Relaxed structures: Cu(001) on La2SiO5(−101) (X1 oxyorthosilicate structure)

The metal film is strained to fit the substrate, and the learned potential PET-MAD placed it. DFT then relaxed the substrate's upper half and the film's two nearest planes, with the rest of the film rigid.

The strained film alone (48 Cu atoms), relaxed in r2SCAN+rVV10:
48
Lattice="0 7.4629 0 -9.7047 0 0 0 0 30.123" pbc="T T F"
Cu -4.792 0.606 18.867
Cu -4.794 3.094 18.878
Cu -4.788 5.582 18.879
Cu -7.058 1.85 19.142
Cu -2.531 1.847 19.141
Cu -9.645 4.332 19.147
Cu -7.055 4.34 19.145
Cu -2.525 4.336 19.141
Cu -7.049 6.826 19.142
Cu -2.525 6.824 19.14
Cu -9.654 1.841 19.154
Cu -9.638 6.817 19.15
Cu -8.412 0.598 20.92
Cu -1.161 0.607 20.914
Cu -8.418 3.087 20.918
Cu -1.168 3.095 20.918
Cu -8.414 5.574 20.917
Cu -1.162 5.582 20.916
Cu -5.994 0.613 21.004
Cu -3.58 0.6 21.007
Cu -5.997 3.097 21.001
Cu -3.587 3.09 21
Cu -5.992 5.587 21.004
Cu -3.581 5.578 21.001
Cu -9.642 1.848 22.813
Cu -7.216 1.848 22.813
Cu -4.79 1.848 22.813
Cu -2.364 1.848 22.813
Cu -9.642 4.336 22.813
Cu -7.216 4.336 22.813
Cu -4.79 4.336 22.813
Cu -2.364 4.336 22.813
Cu -9.642 6.824 22.813
Cu -7.216 6.824 22.813
Cu -4.79 6.824 22.813
Cu -2.364 6.824 22.813
Cu -8.429 0.605 24.593
Cu -6.003 0.605 24.593
Cu -3.577 0.605 24.593
Cu -1.15 0.605 24.593
Cu -8.429 3.092 24.593
Cu -6.003 3.092 24.593
Cu -3.577 3.092 24.593
Cu -1.15 3.092 24.593
Cu -8.429 5.58 24.593
Cu -6.003 5.58 24.593
Cu -3.577 5.58 24.593
Cu -1.15 5.58 24.593

The substrate's slab alone (16 La, 40 O and 8 Si atoms), relaxed in r2SCAN+rVV10:
64
Lattice="0 7.4629 0 -9.7047 0 0 0 0 30.123" pbc="T T F"
O -1.15 0.617 5.5
O -4.599 3.894 5.762
O -7.136 2.738 5.928
O -2.465 5.598 6.047
O -7.154 6.543 6.165
La -8.573 0.905 6.425
La -2.511 2.685 6.361
Si -1.699 6.926 6.542
Si -5.698 3.066 6.633
La -4.842 6.151 6.825
La -8.412 4.7 6.858
O -0.263 2.878 7.126
O -4.922 1.775 7.206
O -0.341 6.518 7.402
O -2.771 0.322 7.454
O -6.142 4.211 7.765
O -2.663 3.203 8.635
O -8.469 0.986 8.927
O -6.057 7.144 8.937
O -3.936 5.603 9.116
O -8.627 4.664 9.195
La -3.975 1.091 9.443
La -0.358 2.798 9.576
Si -3.194 4.317 9.734
Si -7.126 0.577 9.789
La -0.274 6.537 9.946
La -6.351 4.889 10.086
O -1.666 0.945 10.34
O -6.379 1.868 10.385
O -4.241 3.455 10.637
O -1.83 4.703 10.556
O -7.688 6.955 10.897
O -4.089 0.476 11.826
O -7.572 3.997 12.092
O -0.278 2.757 12.171
O -5.435 5.586 12.337
O -0.44 6.51 12.378
La -5.459 2.565 12.633
La -1.827 0.919 12.777
Si -4.678 6.872 12.933
Si -8.62 3.138 12.997
La -1.748 4.66 13.149
La -7.837 6.366 13.277
O -3.185 2.792 13.524
O -7.882 1.849 13.611
O -5.749 0.316 13.773
O -3.345 6.458 13.808
O -9.149 4.252 14.097
O -5.667 3.244 14.95
O -1.767 0.939 15.321
O -9.047 7.122 15.27
O -6.887 5.681 15.511
O -1.838 4.575 15.602
La -6.971 1.304 15.895
La -3.399 2.756 15.861
Si -6.112 4.388 16.082
Si -0.411 0.525 16.181
La -3.242 6.553 16.301
La -9.305 4.769 16.373
O -4.661 0.915 16.554
O -9.342 1.847 16.677
O -4.676 4.715 16.789
O -7.208 3.557 16.953
O -0.965 6.842 17.226

The strained film alone (48 Cu atoms), relaxed in r2SCAN+rVV10:
48
Lattice="0 7.4629 0 -9.7047 0 0 0 0 30.123" pbc="T T F"
Cu -8.816 0.178 19.211
Cu -6.39 0.178 19.211
Cu -3.963 0.178 19.211
Cu -1.537 0.178 19.211
Cu -8.816 2.666 19.211
Cu -6.39 2.666 19.211
Cu -3.963 2.666 19.211
Cu -1.537 2.666 19.211
Cu -8.816 5.154 19.211
Cu -6.39 5.154 19.211
Cu -3.963 5.154 19.211
Cu -1.537 5.154 19.211
Cu -7.604 1.422 21.008
Cu -5.177 1.422 21.008
Cu -2.751 1.422 21.008
Cu -0.325 1.422 21.008
Cu -7.604 3.91 21.008
Cu -5.177 3.91 21.008
Cu -2.751 3.91 21.008
Cu -0.325 3.91 21.008
Cu -7.604 6.398 21.008
Cu -5.177 6.398 21.008
Cu -2.751 6.398 21.008
Cu -0.325 6.398 21.008
Cu -8.818 0.18 22.867
Cu -6.391 0.18 22.867
Cu -3.965 0.18 22.867
Cu -1.539 0.18 22.867
Cu -8.818 2.667 22.867
Cu -6.391 2.667 22.867
Cu -3.965 2.667 22.867
Cu -1.539 2.667 22.867
Cu -8.818 5.155 22.867
Cu -6.391 5.155 22.867
Cu -3.965 5.155 22.867
Cu -1.539 5.155 22.867
Cu -7.604 1.423 24.648
Cu -5.178 1.423 24.648
Cu -2.752 1.423 24.648
Cu -0.326 1.423 24.648
Cu -7.604 3.911 24.648
Cu -5.178 3.911 24.648
Cu -2.752 3.911 24.648
Cu -0.326 3.911 24.648
Cu -7.604 6.399 24.648
Cu -5.178 6.399 24.648
Cu -2.752 6.399 24.648
Cu -0.326 6.399 24.648
